Relaxed surfaces of MgB7 (Imma)

Miller indices refer to the conventional cell with roughly a = 6.0 Å, b = 10.5 Å, c = 8.1 Å. A slab's termination, or an adsorbate's site, needn't be the most stable one. Unless it was free, the lattice is the bulk crystal's, which may come from another functional.

A (010) slab (56 B and 8 Mg atoms), relaxed in RPBE:
64
Lattice="6.0049 0 0 0 8.1602 0 0 0 24.8648" pbc="T T F"
Mg 1.668 0.338 6.602
Mg 4.578 0.808 6.667
B 0.04 7.913 8.153
B 3.043 0.98 8.41
B 3.038 4.28 8.381
B 0.035 3.048 8.572
B 0.041 1.376 8.866
B 3.039 2.642 8.856
B 1.517 0.348 8.988
B 4.568 0.335 8.986
B 1.552 3.706 8.962
B 4.526 3.71 8.957
B 4.005 5.45 9.165
B 2.079 5.451 9.165
B 0.984 6.796 9.165
B 5.103 6.793 9.165
B 0.98 1.337 10.437
B 5.107 1.336 10.433
B 2.104 2.73 10.435
B 3.981 2.73 10.43
B 1.558 4.436 10.631
B 4.53 4.435 10.631
B 1.524 7.794 10.626
B 4.566 7.79 10.626
B 3.043 5.508 10.688
B 0.041 6.721 10.683
B 0.04 5.007 11.29
B 3.043 7.224 11.283
B 0.044 0.246 11.544
B 3.045 3.834 11.522
Mg 3.109 1.119 12.404
Mg 1.54 6.125 12.432
Mg 4.542 6.115 12.433
Mg 0.107 2.961 12.461
B 0.042 0.246 13.342
B 3.046 3.834 13.321
B 0.041 5.016 13.581
B 3.043 7.233 13.574
B 4.526 4.446 14.238
B 1.563 4.45 14.239
B 3.043 5.52 14.181
B 0.041 6.732 14.177
B 1.527 7.806 14.234
B 4.56 7.804 14.234
B 5.106 1.35 14.43
B 0.979 1.35 14.435
B 2.105 2.744 14.432
B 3.982 2.743 14.428
B 2.1 5.447 15.7
B 3.987 5.444 15.699
B 1.003 6.791 15.7
B 5.081 6.79 15.7
B 1.523 0.37 15.908
B 4.554 0.374 15.903
B 1.566 3.745 15.879
B 4.519 3.732 15.877
B 0.037 1.438 16.009
B 3.044 2.704 15.998
B 3.037 1.032 16.292
B 0.04 3.1 16.454
B 0.036 7.96 16.484
B 3.043 4.327 16.711
Mg 1.576 3.272 18.197
Mg 4.67 3.742 18.263

A (010) slab with H added as an adsorbate (56 B, 1 H and 8 Mg atoms, net moment 0.7 μB), relaxed in RPBE with the first 44 atoms held:
65
Lattice="6.0049 0 0 0 8.1602 0 0 0 24.8648" pbc="T T F"
Mg 1.668 0.338 5.352
Mg 4.578 0.808 5.417
B 0.04 7.913 6.903
B 3.038 4.28 7.131
B 3.043 0.98 7.16
B 0.035 3.048 7.322
B 0.041 1.376 7.616
B 3.039 2.642 7.606
B 1.517 0.348 7.738
B 4.568 0.335 7.736
B 1.552 3.706 7.712
B 4.526 3.71 7.707
B 4.005 5.45 7.915
B 2.079 5.451 7.915
B 0.984 6.796 7.915
B 5.103 6.793 7.915
B 0.98 1.337 9.187
B 5.107 1.336 9.183
B 2.104 2.73 9.185
B 3.981 2.73 9.18
B 1.558 4.436 9.381
B 4.53 4.435 9.381
B 3.043 5.508 9.438
B 0.041 6.721 9.433
B 1.524 7.794 9.376
B 4.566 7.79 9.376
B 0.04 5.007 10.04
B 3.043 7.224 10.033
B 0.044 0.246 10.294
B 3.045 3.834 10.272
Mg 3.109 1.119 11.154
Mg 0.107 2.961 11.211
Mg 1.54 6.125 11.182
Mg 4.542 6.115 11.183
B 0.042 0.246 12.092
B 3.046 3.834 12.071
B 0.041 5.016 12.331
B 3.043 7.233 12.324
B 3.043 5.52 12.931
B 0.041 6.732 12.927
B 4.526 4.446 12.988
B 1.563 4.45 12.989
B 1.527 7.806 12.984
B 4.56 7.804 12.984
B 0.985 1.349 13.163
B 5.102 1.349 13.163
B 2.104 2.75 13.174
B 3.983 2.749 13.174
B 3.978 5.438 14.449
B 2.109 5.439 14.45
B 1.022 6.784 14.453
B 5.065 6.783 14.453
B 1.543 0.37 14.667
B 4.543 0.369 14.668
B 0.041 1.416 14.711
B 3.043 2.712 14.717
B 1.567 3.744 14.66
B 4.52 3.743 14.66
B 3.043 1.031 15.225
B 0.041 3.103 15.174
B 0.041 7.928 15.219
B 3.044 4.339 15.501
Mg 1.557 2.198 16.664
Mg 4.532 2.196 16.664
H 3.044 4.367 16.727

A (010) slab with H added as an adsorbate (56 B, 1 H and 8 Mg atoms, net moment 1 μB), relaxed in RPBE with the first 44 atoms held:
65
Lattice="6.0049 0 0 0 8.1602 0 0 0 24.8648" pbc="T T F"
Mg 1.668 0.338 5.352
Mg 4.578 0.808 5.417
B 0.04 7.913 6.903
B 3.038 4.28 7.131
B 3.043 0.98 7.16
B 0.035 3.048 7.322
B 0.041 1.376 7.616
B 3.039 2.642 7.606
B 1.517 0.348 7.738
B 4.568 0.335 7.736
B 1.552 3.706 7.712
B 4.526 3.71 7.707
B 4.005 5.45 7.915
B 2.079 5.451 7.915
B 0.984 6.796 7.915
B 5.103 6.793 7.915
B 0.98 1.337 9.187
B 5.107 1.336 9.183
B 2.104 2.73 9.185
B 3.981 2.73 9.18
B 1.558 4.436 9.381
B 4.53 4.435 9.381
B 3.043 5.508 9.438
B 0.041 6.721 9.433
B 1.524 7.794 9.376
B 4.566 7.79 9.376
B 0.04 5.007 10.04
B 3.043 7.224 10.033
B 0.044 0.246 10.294
B 3.045 3.834 10.272
Mg 3.109 1.119 11.154
Mg 0.107 2.961 11.211
Mg 1.54 6.125 11.182
Mg 4.542 6.115 11.183
B 0.042 0.246 12.092
B 3.046 3.834 12.071
B 0.041 5.016 12.331
B 3.043 7.233 12.324
B 3.043 5.52 12.931
B 0.041 6.732 12.927
B 4.526 4.446 12.988
B 1.563 4.45 12.989
B 1.527 7.806 12.984
B 4.56 7.804 12.984
B 0.977 1.35 13.162
B 5.11 1.35 13.161
B 2.098 2.743 13.153
B 3.989 2.743 13.152
B 2.064 5.456 14.456
B 4.023 5.455 14.456
B 0.978 6.808 14.461
B 5.109 6.807 14.462
B 1.518 0.353 14.639
B 4.568 0.352 14.639
B 0.04 1.427 14.717
B 3.043 2.66 14.699
B 1.534 3.705 14.654
B 4.552 3.704 14.653
B 3.043 0.98 15.15
B 3.043 4.298 15.21
B 0.041 3.086 15.368
B 0.04 7.957 15.413
Mg 1.541 1.699 16.669
Mg 4.544 1.703 16.668
H 0.041 3.253 16.652

A (010) slab with H added as an adsorbate (56 B, 1 H and 8 Mg atoms, net moment 1 μB), relaxed in RPBE with the first 44 atoms held:
65
Lattice="6.0049 0 0 0 8.1602 0 0 0 24.8648" pbc="T T F"
Mg 1.668 0.338 5.352
Mg 4.578 0.808 5.417
B 0.04 7.913 6.903
B 3.038 4.28 7.131
B 3.043 0.98 7.16
B 0.035 3.048 7.322
B 0.041 1.376 7.616
B 3.039 2.642 7.606
B 1.517 0.348 7.738
B 4.568 0.335 7.736
B 1.552 3.706 7.712
B 4.526 3.71 7.707
B 4.005 5.45 7.915
B 2.079 5.451 7.915
B 0.984 6.796 7.915
B 5.103 6.793 7.915
B 0.98 1.337 9.187
B 5.107 1.336 9.183
B 2.104 2.73 9.185
B 3.981 2.73 9.18
B 1.558 4.436 9.381
B 4.53 4.435 9.381
B 3.043 5.508 9.438
B 0.041 6.721 9.433
B 1.524 7.794 9.376
B 4.566 7.79 9.376
B 0.04 5.007 10.04
B 3.043 7.224 10.033
B 0.044 0.246 10.294
B 3.045 3.834 10.272
Mg 3.109 1.119 11.154
Mg 0.107 2.961 11.211
Mg 1.54 6.125 11.182
Mg 4.542 6.115 11.183
B 0.042 0.246 12.092
B 3.046 3.834 12.071
B 0.041 5.016 12.331
B 3.043 7.233 12.324
B 3.043 5.52 12.931
B 0.041 6.732 12.927
B 4.526 4.446 12.988
B 1.563 4.45 12.989
B 1.527 7.806 12.984
B 4.56 7.804 12.984
B 0.987 1.345 13.183
B 5.104 1.345 13.183
B 2.107 2.74 13.175
B 3.97 2.735 13.156
B 1.036 6.82 14.449
B 5.064 6.821 14.448
B 2.112 5.417 14.462
B 3.974 5.416 14.451
B 4.519 3.703 14.589
B 1.572 0.4 14.683
B 4.537 0.388 14.674
B 3.028 2.651 14.741
B 1.568 3.706 14.663
B 0.05 1.441 14.764
B 0.04 3.082 15.241
B 0.052 7.973 15.249
B 3.055 1.004 15.392
B 3.058 4.277 15.441
Mg 5.989 5.133 16.011
H 3.036 0.885 16.663
Mg 4.379 2.418 16.678

A (010) slab with H added as an adsorbate (56 B, 1 H and 8 Mg atoms, net moment 1 μB), relaxed in RPBE with the first 44 atoms held:
65
Lattice="6.0049 0 0 0 8.1602 0 0 0 24.8648" pbc="T T F"
Mg 1.668 0.338 5.352
Mg 4.578 0.808 5.417
B 0.04 7.913 6.903
B 3.038 4.28 7.131
B 3.043 0.98 7.16
B 0.035 3.048 7.322
B 0.041 1.376 7.616
B 3.039 2.642 7.606
B 1.517 0.348 7.738
B 4.568 0.335 7.736
B 1.552 3.706 7.712
B 4.526 3.71 7.707
B 4.005 5.45 7.915
B 2.079 5.451 7.915
B 0.984 6.796 7.915
B 5.103 6.793 7.915
B 0.98 1.337 9.187
B 5.107 1.336 9.183
B 2.104 2.73 9.185
B 3.981 2.73 9.18
B 1.558 4.436 9.381
B 4.53 4.435 9.381
B 3.043 5.508 9.438
B 0.041 6.721 9.433
B 1.524 7.794 9.376
B 4.566 7.79 9.376
B 0.04 5.007 10.04
B 3.043 7.224 10.033
B 0.044 0.246 10.294
B 3.045 3.834 10.272
Mg 3.109 1.119 11.154
Mg 0.107 2.961 11.211
Mg 1.54 6.125 11.182
Mg 4.542 6.115 11.183
B 0.042 0.246 12.092
B 3.046 3.834 12.071
B 0.041 5.016 12.331
B 3.043 7.233 12.324
B 3.043 5.52 12.931
B 0.041 6.732 12.927
B 4.526 4.446 12.988
B 1.563 4.45 12.989
B 1.527 7.806 12.984
B 4.56 7.804 12.984
B 0.981 1.336 13.216
B 5.11 1.34 13.205
B 2.113 2.735 13.175
B 3.99 2.741 13.193
B 0.978 6.836 14.441
B 5.086 6.838 14.439
B 2.097 5.438 14.451
B 3.983 5.437 14.46
B 1.561 3.725 14.594
B 1.49 0.358 14.686
B 4.558 0.377 14.658
B 4.516 3.727 14.668
B 0.026 1.422 14.783
B 3.055 2.714 14.774
B 3.026 1.012 15.048
B 0.027 3.087 15.229
B 3.022 4.315 15.46
B 0.012 7.936 15.536
Mg 0.066 5.195 15.956
Mg 1.618 2.566 16.72
H 0.014 7.808 16.748

A (010) slab with H added as an adsorbate (56 B, 1 H and 8 Mg atoms), relaxed in r2SCAN with the first 44 atoms held:
65
Lattice="5.9572 0 0 0 8.1004 0 0 0 24.7565" pbc="T T F"
Mg 1.703 0.215 5.378
Mg 4.583 0.935 5.48
B 0.039 7.859 6.88
B 3.018 0.969 7.136
B 3.011 4.25 7.112
B 0.033 3.027 7.296
B 0.044 1.364 7.597
B 3.015 2.623 7.583
B 1.505 0.348 7.72
B 4.532 0.33 7.719
B 1.538 3.678 7.69
B 4.488 3.688 7.679
B 2.063 5.412 7.888
B 3.972 5.413 7.886
B 5.064 6.747 7.891
B 0.975 6.751 7.89
B 3.952 2.713 9.147
B 0.974 1.327 9.159
B 5.068 1.325 9.155
B 2.089 2.714 9.153
B 1.543 4.404 9.347
B 4.495 4.406 9.344
B 1.513 7.737 9.344
B 4.528 7.735 9.346
B 3.019 5.47 9.403
B 0.041 6.673 9.401
B 0.041 4.972 10.013
B 3.02 7.172 10.008
B 3.021 3.808 10.225
B 0.044 0.243 10.252
Mg 2.988 1.114 11.098
Mg 1.53 6.075 11.128
Mg 4.508 6.075 11.129
Mg 0.01 2.936 11.159
B 0.042 0.242 12.032
B 3.022 3.807 12.004
B 0.042 4.979 12.248
B 3.019 7.179 12.243
B 1.55 4.416 12.911
B 4.491 4.413 12.913
B 3.019 5.478 12.856
B 0.04 6.681 12.854
B 1.517 7.745 12.913
B 4.522 7.746 12.91
B 0.976 1.321 13.126
B 5.07 1.325 13.111
B 2.09 2.72 13.093
B 3.96 2.721 13.083
B 2.071 5.412 14.378
B 3.954 5.413 14.379
B 0.957 6.75 14.38
B 5.062 6.754 14.368
B 1.547 3.725 14.535
B 4.483 3.708 14.521
B 1.471 0.331 14.597
B 4.526 0.345 14.553
B 3.039 2.685 14.637
B 0.017 1.382 14.673
B 3.015 0.994 14.923
B 0.025 3.065 15.054
B 3.004 4.271 15.357
B 0.01 7.859 15.44
Mg 1.554 2.299 16.433
H 0.009 7.793 16.642
Mg 4.718 3.746 16.885

A (010) slab with H added as an adsorbate (56 B, 1 H and 8 Mg atoms, net moment 1 μB), relaxed in r2SCAN with the first 44 atoms held:
65
Lattice="5.9572 0 0 0 8.1004 0 0 0 24.7565" pbc="T T F"
Mg 1.703 0.215 5.378
Mg 4.583 0.935 5.48
B 0.039 7.859 6.88
B 3.018 0.969 7.136
B 3.011 4.25 7.112
B 0.033 3.027 7.296
B 0.044 1.364 7.597
B 3.015 2.623 7.583
B 1.505 0.348 7.72
B 4.532 0.33 7.719
B 1.538 3.678 7.69
B 4.488 3.688 7.679
B 2.063 5.412 7.888
B 3.972 5.413 7.886
B 5.064 6.747 7.891
B 0.975 6.751 7.89
B 3.952 2.713 9.147
B 0.974 1.327 9.159
B 5.068 1.325 9.155
B 2.089 2.714 9.153
B 1.543 4.404 9.347
B 4.495 4.406 9.344
B 1.513 7.737 9.344
B 4.528 7.735 9.346
B 3.019 5.47 9.403
B 0.041 6.673 9.401
B 0.041 4.972 10.013
B 3.02 7.172 10.008
B 3.021 3.808 10.225
B 0.044 0.243 10.252
Mg 2.988 1.114 11.098
Mg 1.53 6.075 11.128
Mg 4.508 6.075 11.129
Mg 0.01 2.936 11.159
B 0.042 0.242 12.032
B 3.022 3.807 12.004
B 0.042 4.979 12.248
B 3.019 7.179 12.243
B 1.55 4.416 12.911
B 4.491 4.413 12.913
B 3.019 5.478 12.856
B 0.04 6.681 12.854
B 1.517 7.745 12.913
B 4.522 7.746 12.91
B 0.975 1.322 13.14
B 5.072 1.326 13.128
B 2.096 2.717 13.096
B 3.959 2.722 13.113
B 2.082 5.394 14.367
B 3.951 5.394 14.377
B 0.97 6.784 14.358
B 5.048 6.785 14.353
B 1.549 3.698 14.512
B 1.477 0.352 14.606
B 4.523 0.37 14.57
B 4.483 3.701 14.58
B 0.024 1.41 14.696
B 3.036 2.693 14.679
B 3.007 1.003 14.965
B 0.023 3.065 15.146
B 2.999 4.28 15.375
B 0.011 7.873 15.444
Mg 0.068 5.155 15.84
Mg 1.603 2.446 16.553
H 0.008 7.733 16.649

A (010) slab with H added as an adsorbate (56 B, 1 H and 8 Mg atoms, net moment 1 μB), relaxed in r2SCAN with the first 44 atoms held:
65
Lattice="5.9572 0 0 0 8.1004 0 0 0 24.7565" pbc="T T F"
Mg 1.703 0.215 5.378
Mg 4.583 0.935 5.48
B 0.039 7.859 6.88
B 3.018 0.969 7.136
B 3.011 4.25 7.112
B 0.033 3.027 7.296
B 0.044 1.364 7.597
B 3.015 2.623 7.583
B 1.505 0.348 7.72
B 4.532 0.33 7.719
B 1.538 3.678 7.69
B 4.488 3.688 7.679
B 2.063 5.412 7.888
B 3.972 5.413 7.886
B 5.064 6.747 7.891
B 0.975 6.751 7.89
B 3.952 2.713 9.147
B 0.974 1.327 9.159
B 5.068 1.325 9.155
B 2.089 2.714 9.153
B 1.543 4.404 9.347
B 4.495 4.406 9.344
B 1.513 7.737 9.344
B 4.528 7.735 9.346
B 3.019 5.47 9.403
B 0.041 6.673 9.401
B 0.041 4.972 10.013
B 3.02 7.172 10.008
B 3.021 3.808 10.225
B 0.044 0.243 10.252
Mg 2.988 1.114 11.098
Mg 1.53 6.075 11.128
Mg 4.508 6.075 11.129
Mg 0.01 2.936 11.159
B 0.042 0.242 12.032
B 3.022 3.807 12.004
B 0.042 4.979 12.248
B 3.019 7.179 12.243
B 1.55 4.416 12.911
B 4.491 4.413 12.913
B 3.019 5.478 12.856
B 0.04 6.681 12.854
B 1.517 7.745 12.913
B 4.522 7.746 12.91
B 0.977 1.336 13.086
B 5.063 1.336 13.085
B 2.089 2.729 13.093
B 3.952 2.728 13.094
B 2.094 5.397 14.366
B 3.946 5.397 14.366
B 1.011 6.732 14.373
B 5.028 6.733 14.372
B 1.529 0.365 14.58
B 4.51 0.365 14.579
B 0.042 1.409 14.624
B 3.02 2.692 14.63
B 1.556 3.717 14.568
B 4.484 3.718 14.569
B 3.02 1.015 15.138
B 0.041 3.089 15.09
B 0.041 7.872 15.132
B 3.02 4.303 15.405
Mg 1.536 2.197 16.523
Mg 4.504 2.199 16.523
H 3.022 4.324 16.625

A (010) slab with H added as an adsorbate (56 B, 1 H and 8 Mg atoms, net moment 1 μB), relaxed in r2SCAN with the first 44 atoms held:
65
Lattice="5.9572 0 0 0 8.1004 0 0 0 24.7565" pbc="T T F"
Mg 1.703 0.215 5.378
Mg 4.583 0.935 5.48
B 0.039 7.859 6.88
B 3.018 0.969 7.136
B 3.011 4.25 7.112
B 0.033 3.027 7.296
B 0.044 1.364 7.597
B 3.015 2.623 7.583
B 1.505 0.348 7.72
B 4.532 0.33 7.719
B 1.538 3.678 7.69
B 4.488 3.688 7.679
B 2.063 5.412 7.888
B 3.972 5.413 7.886
B 5.064 6.747 7.891
B 0.975 6.751 7.89
B 3.952 2.713 9.147
B 0.974 1.327 9.159
B 5.068 1.325 9.155
B 2.089 2.714 9.153
B 1.543 4.404 9.347
B 4.495 4.406 9.344
B 1.513 7.737 9.344
B 4.528 7.735 9.346
B 3.019 5.47 9.403
B 0.041 6.673 9.401
B 0.041 4.972 10.013
B 3.02 7.172 10.008
B 3.021 3.808 10.225
B 0.044 0.243 10.252
Mg 2.988 1.114 11.098
Mg 1.53 6.075 11.128
Mg 4.508 6.075 11.129
Mg 0.01 2.936 11.159
B 0.042 0.242 12.032
B 3.022 3.807 12.004
B 0.042 4.979 12.248
B 3.019 7.179 12.243
B 1.55 4.416 12.911
B 4.491 4.413 12.913
B 3.019 5.478 12.856
B 0.04 6.681 12.854
B 1.517 7.745 12.913
B 4.522 7.746 12.91
B 0.969 1.337 13.099
B 5.065 1.342 13.098
B 2.089 2.726 13.083
B 3.954 2.723 13.079
B 2.1 5.387 14.375
B 3.95 5.388 14.374
B 1.019 6.729 14.372
B 5.05 6.73 14.376
B 1.56 3.702 14.544
B 4.496 3.69 14.54
B 1.524 0.362 14.566
B 4.573 0.362 14.556
B 3.042 2.659 14.618
B 0.049 1.414 14.673
B 0.048 3.067 15.141
B 0.074 7.872 15.148
B 2.906 1.077 15.189
B 3.024 4.268 15.39
H 3.791 0.341 15.711
Mg 1.678 2.767 16.684
Mg 4.654 3.605 16.904

A (010) slab with H added as an adsorbate (56 B, 1 H and 8 Mg atoms, net moment 1 μB), relaxed in r2SCAN with the first 44 atoms held:
65
Lattice="5.9572 0 0 0 8.1004 0 0 0 24.7565" pbc="T T F"
Mg 1.703 0.215 5.378
Mg 4.583 0.935 5.48
B 0.039 7.859 6.88
B 3.018 0.969 7.136
B 3.011 4.25 7.112
B 0.033 3.027 7.296
B 0.044 1.364 7.597
B 3.015 2.623 7.583
B 1.505 0.348 7.72
B 4.532 0.33 7.719
B 1.538 3.678 7.69
B 4.488 3.688 7.679
B 2.063 5.412 7.888
B 3.972 5.413 7.886
B 5.064 6.747 7.891
B 0.975 6.751 7.89
B 3.952 2.713 9.147
B 0.974 1.327 9.159
B 5.068 1.325 9.155
B 2.089 2.714 9.153
B 1.543 4.404 9.347
B 4.495 4.406 9.344
B 1.513 7.737 9.344
B 4.528 7.735 9.346
B 3.019 5.47 9.403
B 0.041 6.673 9.401
B 0.041 4.972 10.013
B 3.02 7.172 10.008
B 3.021 3.808 10.225
B 0.044 0.243 10.252
Mg 2.988 1.114 11.098
Mg 1.53 6.075 11.128
Mg 4.508 6.075 11.129
Mg 0.01 2.936 11.159
B 0.042 0.242 12.032
B 3.022 3.807 12.004
B 0.042 4.979 12.248
B 3.019 7.179 12.243
B 1.55 4.416 12.911
B 4.491 4.413 12.913
B 3.019 5.478 12.856
B 0.04 6.681 12.854
B 1.517 7.745 12.913
B 4.522 7.746 12.91
B 0.975 1.342 13.109
B 5.07 1.34 13.104
B 2.091 2.731 13.115
B 3.951 2.727 13.103
B 3.941 5.387 14.328
B 2.08 5.392 14.35
B 0.999 6.749 14.37
B 5.056 6.753 14.372
B 4.5 3.675 14.544
B 1.516 0.378 14.579
B 4.528 0.383 14.574
B 1.548 3.702 14.566
B 0.041 1.463 14.658
B 3.027 2.677 14.674
B 3.022 1.031 14.963
B 0.045 7.927 15.162
B 0.043 3.097 15.279
B 3.04 4.286 15.363
H 5.916 2.918 16.543
Mg 4.883 4.993 16.457
Mg 1.566 4.042 16.951

A (010) slab (56 B and 8 Mg atoms), relaxed in r2SCAN with the first 44 atoms held:
64
Lattice="5.9572 0 0 0 8.1004 0 0 0 24.7565" pbc="T T F"
Mg 1.703 0.215 5.378
Mg 4.583 0.935 5.48
B 0.039 7.859 6.88
B 3.018 0.969 7.136
B 3.011 4.25 7.112
B 0.033 3.027 7.296
B 0.044 1.364 7.597
B 3.015 2.623 7.583
B 1.505 0.348 7.72
B 4.532 0.33 7.719
B 1.538 3.678 7.69
B 4.488 3.688 7.679
B 2.063 5.412 7.888
B 3.972 5.413 7.886
B 5.064 6.747 7.891
B 0.975 6.751 7.89
B 3.952 2.713 9.147
B 0.974 1.327 9.159
B 5.068 1.325 9.155
B 2.089 2.714 9.153
B 1.543 4.404 9.347
B 4.495 4.406 9.344
B 1.513 7.737 9.344
B 4.528 7.735 9.346
B 3.019 5.47 9.403
B 0.041 6.673 9.401
B 0.041 4.972 10.013
B 3.02 7.172 10.008
B 3.021 3.808 10.225
B 0.044 0.243 10.252
Mg 2.988 1.114 11.098
Mg 1.53 6.075 11.128
Mg 4.508 6.075 11.129
Mg 0.01 2.936 11.159
B 0.042 0.242 12.032
B 3.022 3.807 12.004
B 0.042 4.979 12.248
B 3.019 7.179 12.243
B 1.55 4.416 12.911
B 4.491 4.413 12.913
B 3.019 5.478 12.856
B 0.04 6.681 12.854
B 1.517 7.745 12.913
B 4.522 7.746 12.91
B 0.973 1.336 13.107
B 5.068 1.336 13.106
B 2.089 2.723 13.099
B 3.952 2.722 13.1
B 2.085 5.404 14.365
B 3.955 5.404 14.365
B 0.994 6.739 14.369
B 5.045 6.74 14.368
B 1.557 3.71 14.537
B 4.483 3.71 14.539
B 1.516 0.367 14.573
B 4.523 0.367 14.571
B 0.041 1.428 14.673
B 3.02 2.681 14.66
B 3.02 1.022 14.959
B 0.041 3.079 15.117
B 0.041 7.903 15.144
B 3.02 4.291 15.365
Mg 1.489 3.503 16.873
Mg 4.555 3.512 16.875

A (010) slab (56 B and 8 Mg atoms), relaxed in HSE06+D4 with the first 44 atoms held:
64
Lattice="5.9572 0 0 0 8.1004 0 0 0 24.7565" pbc="T T F"
Mg 1.703 0.215 5.378
Mg 4.583 0.935 5.48
B 0.039 7.859 6.88
B 3.018 0.969 7.136
B 3.011 4.25 7.112
B 0.033 3.027 7.296
B 0.044 1.364 7.597
B 3.015 2.623 7.583
B 1.505 0.348 7.72
B 4.532 0.33 7.719
B 1.538 3.678 7.69
B 4.488 3.688 7.679
B 2.063 5.412 7.888
B 3.972 5.413 7.886
B 5.064 6.747 7.891
B 0.975 6.751 7.89
B 3.952 2.713 9.147
B 0.974 1.327 9.159
B 5.068 1.325 9.155
B 2.089 2.714 9.153
B 1.543 4.404 9.347
B 4.495 4.406 9.344
B 1.513 7.737 9.344
B 4.528 7.735 9.346
B 3.019 5.47 9.403
B 0.041 6.673 9.401
B 0.041 4.972 10.013
B 3.02 7.172 10.008
B 3.021 3.808 10.225
B 0.044 0.243 10.252
Mg 2.988 1.114 11.098
Mg 1.53 6.075 11.128
Mg 4.508 6.075 11.129
Mg 0.01 2.936 11.159
B 0.042 0.242 12.032
B 3.022 3.807 12.004
B 0.042 4.979 12.248
B 3.019 7.179 12.243
B 1.55 4.416 12.911
B 4.491 4.413 12.913
B 3.019 5.478 12.856
B 0.04 6.681 12.854
B 1.517 7.745 12.913
B 4.522 7.746 12.91
B 0.972 1.335 13.101
B 5.069 1.335 13.095
B 2.09 2.725 13.092
B 3.951 2.723 13.088
B 2.087 5.4 14.353
B 3.952 5.396 14.353
B 0.995 6.737 14.357
B 5.041 6.737 14.356
B 4.518 0.374 14.549
B 1.558 3.716 14.517
B 4.48 3.698 14.516
B 1.509 0.365 14.559
B 3.022 2.684 14.638
B 0.036 1.427 14.654
B 3.012 1.025 14.937
B 0.04 3.077 15.09
B 0.033 7.903 15.123
B 3.018 4.286 15.362
Mg 1.591 3.149 16.752
Mg 4.681 3.82 16.841

A (010) slab with H added as an adsorbate (56 B, 1 H and 8 Mg atoms, net moment 1 μB), relaxed in HSE06+D4 with the first 44 atoms held:
65
Lattice="5.9572 0 0 0 8.1004 0 0 0 24.7565" pbc="T T F"
Mg 1.703 0.215 5.378
Mg 4.583 0.935 5.48
B 0.039 7.859 6.88
B 3.018 0.969 7.136
B 3.011 4.25 7.112
B 0.033 3.027 7.296
B 0.044 1.364 7.597
B 3.015 2.623 7.583
B 1.505 0.348 7.72
B 4.532 0.33 7.719
B 1.538 3.678 7.69
B 4.488 3.688 7.679
B 2.063 5.412 7.888
B 3.972 5.413 7.886
B 5.064 6.747 7.891
B 0.975 6.751 7.89
B 3.952 2.713 9.147
B 0.974 1.327 9.159
B 5.068 1.325 9.155
B 2.089 2.714 9.153
B 1.543 4.404 9.347
B 4.495 4.406 9.344
B 1.513 7.737 9.344
B 4.528 7.735 9.346
B 3.019 5.47 9.403
B 0.041 6.673 9.401
B 0.041 4.972 10.013
B 3.02 7.172 10.008
B 3.021 3.808 10.225
B 0.044 0.243 10.252
Mg 2.988 1.114 11.098
Mg 1.53 6.075 11.128
Mg 4.508 6.075 11.129
Mg 0.01 2.936 11.159
B 0.042 0.242 12.032
B 3.022 3.807 12.004
B 0.042 4.979 12.248
B 3.019 7.179 12.243
B 1.55 4.416 12.911
B 4.491 4.413 12.913
B 3.019 5.478 12.856
B 0.04 6.681 12.854
B 1.517 7.745 12.913
B 4.522 7.746 12.91
B 0.976 1.334 13.075
B 5.064 1.334 13.074
B 2.09 2.73 13.082
B 3.951 2.729 13.084
B 2.094 5.395 14.354
B 3.946 5.396 14.354
B 1.012 6.732 14.36
B 5.027 6.733 14.359
B 1.559 3.715 14.548
B 4.481 3.716 14.549
B 1.528 0.369 14.56
B 4.512 0.369 14.558
B 0.041 1.412 14.597
B 3.02 2.694 14.609
B 3.02 1.021 15.104
B 0.041 3.086 15.058
B 0.041 7.877 15.106
B 3.02 4.298 15.388
Mg 1.531 2.212 16.492
Mg 4.51 2.212 16.492
H 3.019 4.308 16.608
